Relaxed crystal structures

Li3N (P63/mmc), relaxed in r2SCAN:
{"group": "P6_3/mmc", "cell": {"a": 3.522, "c": 6.267}, "sites": [["Li", "2b", 0, 0, 0.25], ["Li", "4f", "1/3", "2/3", 0.5774], ["N", "2c", "1/3", "2/3", 0.25]]}

Li3N (P63/m), relaxed in r2SCAN:
{"group": "P6_3/m", "cell": {"a": 5.347, "c": 3.327}, "sites": [["Li", "6h", 0.4279, 0.342, 0.25], ["N", "2c", "1/3", "2/3", 0.25]]}

Li3N (P63/mmc), relaxed in PBEsol:
{"group": "P6_3/mmc", "cell": {"a": 3.523, "c": 6.266}, "sites": [["Li", "2b", 0, 0, 0.25], ["Li", "4f", "1/3", "2/3", 0.5765], ["N", "2c", "1/3", "2/3", 0.25]]}
